Relaxed structures from a DFT study of atomic F adsorbed on Al/Rh-terminated RhAl(110)

They can include metastable forms and reference structures, such as a clean host or a free molecule. Learned potentials proposed many of the starting structures, and made any amorphous part.

A slab (Al32FRh32), relaxed in rev-vdW-DF2 with the first 32 atoms held:
65
Lattice="10.3569 0 0 -3.4523 9.7646 0 0 0 22.5" pbc="T T F"
Rh 0.863 1.221 6
Al 3.452 1.221 6
Rh 6.042 1.221 6
Al 8.631 1.221 6
Al 0 3.662 6
Rh 2.589 3.662 6
Al 5.178 3.662 6
Rh 7.768 3.662 6
Rh -0.863 6.103 6
Al 1.726 6.103 6
Rh 4.315 6.103 6
Al 6.905 6.103 6
Al -1.726 8.544 6
Rh 0.863 8.544 6
Al 3.452 8.544 6
Rh 6.042 8.544 6
Al 0 0 8.114
Rh 2.589 0 8.114
Al 5.178 0 8.114
Rh 7.768 0 8.114
Rh -0.863 2.441 8.114
Al 1.726 2.441 8.114
Rh 4.315 2.441 8.114
Al 6.905 2.441 8.114
Al -1.726 4.882 8.114
Rh 0.863 4.882 8.114
Al 3.452 4.882 8.114
Rh 6.042 4.882 8.114
Rh -2.589 7.324 8.114
Al 0 7.324 8.114
Rh 2.589 7.324 8.114
Al 5.179 7.324 8.114
Rh 0.864 1.22 10.18
Al 3.453 1.22 10.242
Rh 6.04 1.219 10.186
Al 8.626 1.217 10.237
Al -0.006 3.666 10.244
Rh 2.59 3.661 10.18
Al 5.177 3.656 10.237
Rh 7.772 3.669 10.214
Rh -0.868 6.096 10.213
Al 1.728 6.108 10.237
Rh 4.314 6.104 10.18
Al 6.911 6.098 10.244
Al -1.722 8.548 10.237
Rh 0.864 8.546 10.186
Al 3.451 8.545 10.242
Rh 6.04 8.545 10.18
Rh 2.593 0.008 12.249
Rh 4.309 2.434 12.249
Rh 9.499 2.418 12.228
Rh 0.886 4.885 12.228
Rh 6.017 4.88 12.227
Rh -2.595 7.348 12.227
Rh 2.595 7.33 12.249
Rh 4.311 9.757 12.249
Al 0 0.001 12.428
Al 1.732 2.437 12.416
Al 6.893 2.425 12.414
Al 3.452 4.882 12.428
Al 0.011 7.34 12.414
Al 5.171 7.329 12.415
Al 5.178 0 12.458
Al -1.725 4.881 12.693
F 8.615 4.892 14.392

A slab (Al32FRh32), relaxed in rev-vdW-DF2 with the first 32 atoms held:
65
Lattice="10.3569 0 0 -3.4523 9.7646 0 0 0 22.5" pbc="T T F"
Rh 0.863 1.221 6
Al 3.452 1.221 6
Rh 6.042 1.221 6
Al 8.631 1.221 6
Al 0 3.662 6
Rh 2.589 3.662 6
Al 5.178 3.662 6
Rh 7.768 3.662 6
Rh -0.863 6.103 6
Al 1.726 6.103 6
Rh 4.315 6.103 6
Al 6.905 6.103 6
Al -1.726 8.544 6
Rh 0.863 8.544 6
Al 3.452 8.544 6
Rh 6.042 8.544 6
Al 0 0 8.114
Rh 2.589 0 8.114
Al 5.178 0 8.114
Rh 7.768 0 8.114
Rh -0.863 2.441 8.114
Al 1.726 2.441 8.114
Rh 4.315 2.441 8.114
Al 6.905 2.441 8.114
Al -1.726 4.882 8.114
Rh 0.863 4.882 8.114
Al 3.452 4.882 8.114
Rh 6.042 4.882 8.114
Rh -2.589 7.324 8.114
Al 0 7.324 8.114
Rh 2.589 7.324 8.114
Al 5.179 7.324 8.114
Rh 0.864 1.22 10.18
Al 3.45 1.215 10.238
Rh 6.046 1.228 10.213
Al 8.625 1.225 10.244
Al 0.001 3.667 10.237
Rh 2.588 3.663 10.18
Al 5.185 3.657 10.244
Rh 7.763 3.655 10.214
Rh -0.862 6.105 10.186
Al 1.725 6.104 10.242
Rh 4.314 6.104 10.18
Al 6.909 6.107 10.237
Al -1.726 8.544 10.242
Rh 0.862 8.543 10.186
Al 3.448 8.541 10.237
Rh 6.043 8.543 10.18
Rh -0.84 2.445 12.228
Rh 4.29 2.439 12.227
Rh 0.869 4.889 12.249
Rh 6.035 4.907 12.227
Rh -2.585 7.332 12.249
Rh 2.585 7.316 12.249
Rh 4.319 9.742 12.228
Rh -0.87 9.758 12.249
Al 1.725 2.441 12.428
Al -1.715 4.899 12.414
Al 3.444 4.888 12.415
Al 5.179 7.325 12.428
Al 1.714 9.748 12.414
Al -3.447 9.761 12.417
Al 0 7.324 12.458
Al 6.907 2.44 12.694
F 6.876 2.462 14.393

A slab (Al32FRh32), relaxed in rev-vdW-DF2 with the first 32 atoms held:
65
Lattice="10.3569 0 0 -3.4523 9.7646 0 0 0 22.5" pbc="T T F"
Rh 0.863 1.221 6
Al 3.452 1.221 6
Rh 6.042 1.221 6
Al 8.631 1.221 6
Al 0 3.662 6
Rh 2.589 3.662 6
Al 5.178 3.662 6
Rh 7.768 3.662 6
Rh -0.863 6.103 6
Al 1.726 6.103 6
Rh 4.315 6.103 6
Al 6.905 6.103 6
Al -1.726 8.544 6
Rh 0.863 8.544 6
Al 3.452 8.544 6
Rh 6.042 8.544 6
Al 0 0 8.114
Rh 2.589 0 8.114
Al 5.178 0 8.114
Rh 7.768 0 8.114
Rh -0.863 2.441 8.114
Al 1.726 2.441 8.114
Rh 4.315 2.441 8.114
Al 6.905 2.441 8.114
Al -1.726 4.882 8.114
Rh 0.863 4.882 8.114
Al 3.452 4.882 8.114
Rh 6.042 4.882 8.114
Rh -2.589 7.324 8.114
Al 0 7.324 8.114
Rh 2.589 7.324 8.114
Al 5.179 7.324 8.114
Rh 0.863 1.221 10.188
Al 3.446 1.224 10.246
Rh 6.041 1.221 10.187
Al 8.636 1.218 10.246
Al 0.005 3.658 10.246
Rh 2.591 3.665 10.189
Al 5.178 3.66 10.232
Rh 7.781 3.652 10.169
Rh -0.864 6.103 10.187
Al 1.724 6.102 10.232
Al 6.906 6.104 10.232
Al -1.731 8.548 10.246
Al 3.453 8.546 10.232
Rh 6.039 8.541 10.189
Rh 0.85 8.553 10.17
Rh 4.315 6.103 10.257
Rh 4.307 2.465 12.246
Rh 6.154 4.803 12.21
Rh 0.886 4.883 12.245
Rh 7.743 7.323 12.246
Rh 2.472 7.407 12.211
Rh 4.323 9.742 12.245
Rh 2.579 0.007 12.255
Rh -0.854 2.435 12.255
Al 5.153 0.044 12.435
Al 6.929 2.4 12.435
Al -1.679 4.873 12.436
Al -0.05 7.333 12.435
Al 0.001 0.002 12.458
Al 1.724 2.44 12.458
Al 3.475 4.913 12.49
Al 5.157 7.293 12.487
F 4.293 6.119 13.792

A slab (Al32FRh32), relaxed in rev-vdW-DF2 with the first 32 atoms held:
65
Lattice="10.3569 0 0 -3.4523 9.7646 0 0 0 22.5" pbc="T T F"
Rh 0.863 1.221 6
Al 3.452 1.221 6
Rh 6.042 1.221 6
Al 8.631 1.221 6
Al 0 3.662 6
Rh 2.589 3.662 6
Al 5.178 3.662 6
Rh 7.768 3.662 6
Rh -0.863 6.103 6
Al 1.726 6.103 6
Rh 4.315 6.103 6
Al 6.905 6.103 6
Al -1.726 8.544 6
Rh 0.863 8.544 6
Al 3.452 8.544 6
Rh 6.042 8.544 6
Al 0 0 8.114
Rh 2.589 0 8.114
Al 5.178 0 8.114
Rh 7.768 0 8.114
Rh -0.863 2.441 8.114
Al 1.726 2.441 8.114
Rh 4.315 2.441 8.114
Al 6.905 2.441 8.114
Al -1.726 4.882 8.114
Rh 0.863 4.882 8.114
Al 3.452 4.882 8.114
Rh 6.042 4.882 8.114
Rh -2.589 7.324 8.114
Al 0 7.324 8.114
Rh 2.589 7.324 8.114
Al 5.179 7.324 8.114
Rh 0.858 1.214 10.213
Al 3.454 1.226 10.237
Rh 6.04 1.222 10.18
Al 8.637 1.216 10.243
Al 0.005 3.666 10.238
Rh 2.59 3.663 10.185
Al 5.178 3.662 10.242
Rh 7.766 3.662 10.18
Rh -0.861 6.102 10.18
Al 1.727 6.103 10.242
Rh 4.314 6.101 10.185
Al 6.9 6.1 10.237
Al -1.732 8.548 10.244
Rh 0.864 8.543 10.18
Al 3.45 8.538 10.238
Rh 6.046 8.551 10.213
Rh 2.611 0.004 12.228
Rh 4.321 2.447 12.249
Rh -0.871 2.467 12.226
Rh 0.868 4.891 12.25
Rh 6.038 4.875 12.249
Rh 2.583 7.316 12.25
Rh 7.771 7.301 12.228
Rh 4.289 9.763 12.226
Al 6.896 2.447 12.414
Al 1.738 2.458 12.413
Al -1.726 4.884 12.428
Al 0.005 7.32 12.418
Al 5.166 7.306 12.413
Al 1.725 9.764 12.428
Al 3.453 4.882 12.459
Al -3.448 9.761 12.688
F 10.307 0.034 14.386
